Relaxed structures: Ca(111) on Nb2C(01−12) (anti-CdI2 structure)

The metal film is strained to fit the substrate, and the learned potential PET-MAD placed it. DFT then relaxed the substrate's upper half and the film's two nearest planes, with the rest of the film rigid.

The strained film alone (40 Ca atoms), relaxed in r2SCAN+rVV10:
40
Lattice="3.1269 7.3519 0 -15.6347 7.3519 0 0 0 30.6148" pbc="T T F"
Ca -13.428 8.273 15.315
Ca -1.463 0.958 15.351
Ca 0.033 4.722 15.384
Ca -11.985 12.021 15.403
Ca -9.746 8.377 15.468
Ca -2.095 8.382 15.52
Ca -8.261 12.108 15.509
Ca -3.637 4.787 15.571
Ca -5.964 8.398 15.619
Ca -7.506 4.778 15.65
Ca 1.083 2.751 18.53
Ca -2.963 2.159 18.613
Ca 2.636 6.442 18.59
Ca -12.067 7.016 18.616
Ca -10.498 10.68 18.606
Ca -1.4 5.841 18.657
Ca -8.047 7.689 18.72
Ca -6.484 11.362 18.71
Ca -5.478 4.999 18.781
Ca -3.911 8.668 18.755
Ca -0.789 1.476 21.832
Ca -7.356 3.681 21.832
Ca -3.291 4.416 21.832
Ca 0.774 5.151 21.832
Ca -9.857 6.622 21.832
Ca -5.792 7.357 21.832
Ca -1.727 8.092 21.832
Ca -12.359 9.563 21.832
Ca -8.294 10.298 21.832
Ca -10.795 13.239 21.832
Ca -5.167 2.946 25.036
Ca -1.102 3.681 25.036
Ca -7.668 5.887 25.036
Ca -3.603 6.622 25.036
Ca 0.462 7.357 25.036
Ca -14.235 8.092 25.036
Ca -10.17 8.827 25.036
Ca -6.105 9.563 25.036
Ca -12.671 11.768 25.036
Ca -8.606 12.503 25.036

The substrate's slab alone (30 C and 60 Nb atoms), relaxed in r2SCAN+rVV10:
90
Lattice="3.1269 7.3519 0 -15.6347 7.3519 0 0 0 30.6148" pbc="T T F"
Nb -10.943 5.429 5.5
Nb -7.816 5.429 5.5
Nb -4.689 5.429 5.5
Nb -1.562 5.429 5.5
Nb 1.565 5.429 5.5
Nb -10.943 12.781 5.5
C -6.252 3.944 5.636
C -3.125 3.944 5.636
C 0.002 3.944 5.636
C -12.506 11.296 5.636
C -9.379 11.296 5.636
C -6.252 11.296 5.636
Nb -4.688 2.507 6.082
Nb -1.561 2.507 6.082
Nb -14.069 9.859 6.082
Nb -10.942 9.859 6.082
Nb -7.815 9.859 6.082
Nb -4.688 9.859 6.082
Nb 0.001 0.142 7.195
Nb -12.507 7.494 7.195
Nb -9.38 7.494 7.195
Nb -6.253 7.494 7.195
Nb -3.126 7.494 7.195
Nb 0 7.494 7.195
C -10.944 5.982 7.532
C -7.817 5.982 7.532
C -4.69 5.982 7.532
C -1.563 5.982 7.532
C 1.564 5.982 7.532
C -10.944 13.334 7.532
Nb -9.38 4.488 7.851
Nb -6.254 4.488 7.851
Nb -3.127 4.488 7.851
Nb 0 4.488 7.851
Nb -12.507 11.84 7.851
Nb -9.38 11.84 7.851
Nb -1.563 2.136 9.018
Nb -14.071 9.488 9.018
Nb -10.944 9.488 9.018
Nb -7.817 9.488 9.018
Nb -4.69 9.488 9.018
Nb -1.563 9.488 9.018
C 0 0.628 9.327
C -12.508 7.98 9.327
C -9.381 7.98 9.327
C -6.254 7.98 9.327
C -3.127 7.98 9.327
C 0 7.98 9.327
Nb -10.945 6.476 9.643
Nb -7.818 6.476 9.643
Nb -4.691 6.476 9.643
Nb -1.564 6.476 9.643
Nb 1.562 6.476 9.643
Nb -10.945 13.828 9.643
Nb -6.258 4.121 10.804
Nb -3.131 4.121 10.804
Nb -0.004 4.121 10.804
Nb -12.512 11.473 10.804
Nb -9.385 11.473 10.804
Nb -6.258 11.473 10.804
C -4.694 2.628 11.121
C -1.567 2.628 11.121
C -14.075 9.98 11.121
C -10.947 9.98 11.121
C -7.821 9.98 11.121
C -4.694 9.98 11.121
Nb -0.003 1.116 11.461
Nb -12.51 8.468 11.461
Nb -9.383 8.468 11.461
Nb -6.256 8.468 11.461
Nb -3.13 8.468 11.461
Nb -0.003 8.468 11.461
Nb -10.949 6.104 12.571
Nb -7.822 6.104 12.571
Nb -4.695 6.104 12.571
Nb -1.568 6.104 12.571
Nb 1.559 6.104 12.571
Nb -10.949 13.456 12.571
C -9.385 4.663 13.019
C -6.258 4.663 13.019
C -3.131 4.663 13.019
C -0.004 4.663 13.019
C -12.512 12.015 13.019
C -9.385 12.015 13.019
Nb -4.695 3.18 13.154
Nb -1.568 3.18 13.154
Nb -14.075 10.532 13.154
Nb -10.948 10.532 13.154
Nb -7.822 10.532 13.154
Nb -4.695 10.532 13.154

The strained film alone (40 Ca atoms), relaxed in r2SCAN+rVV10:
40
Lattice="3.1269 7.3519 0 -15.6347 7.3519 0 0 0 30.6148" pbc="T T F"
Ca -0.93 2.709 15.454
Ca -7.497 4.914 15.454
Ca -3.432 5.65 15.454
Ca 0.633 6.385 15.454
Ca -14.063 7.12 15.454
Ca -9.998 7.855 15.454
Ca -5.933 8.59 15.454
Ca -1.868 9.325 15.454
Ca -12.5 10.796 15.454
Ca -8.435 11.531 15.454
Ca -2.78 1.521 18.56
Ca -5.281 4.462 18.56
Ca -1.216 5.197 18.56
Ca -11.848 6.668 18.56
Ca -7.783 7.403 18.56
Ca -3.718 8.138 18.56
Ca -14.349 9.608 18.56
Ca -10.284 10.344 18.56
Ca -6.219 11.079 18.56
Ca -12.786 13.284 18.56
Ca -0.521 1 21.742
Ca -3.023 3.941 21.742
Ca 1.042 4.676 21.742
Ca -9.59 6.146 21.742
Ca -5.525 6.881 21.742
Ca -1.46 7.617 21.742
Ca -12.091 9.087 21.742
Ca -8.026 9.822 21.742
Ca -3.961 10.557 21.742
Ca -10.528 12.763 21.742
Ca -4.899 2.47 24.946
Ca -0.834 3.205 24.946
Ca -7.401 5.411 24.946
Ca -3.336 6.146 24.946
Ca 0.729 6.881 24.946
Ca -13.967 7.617 24.946
Ca -9.902 8.352 24.946
Ca -5.837 9.087 24.946
Ca -12.404 11.293 24.946
Ca -8.339 12.028 24.946
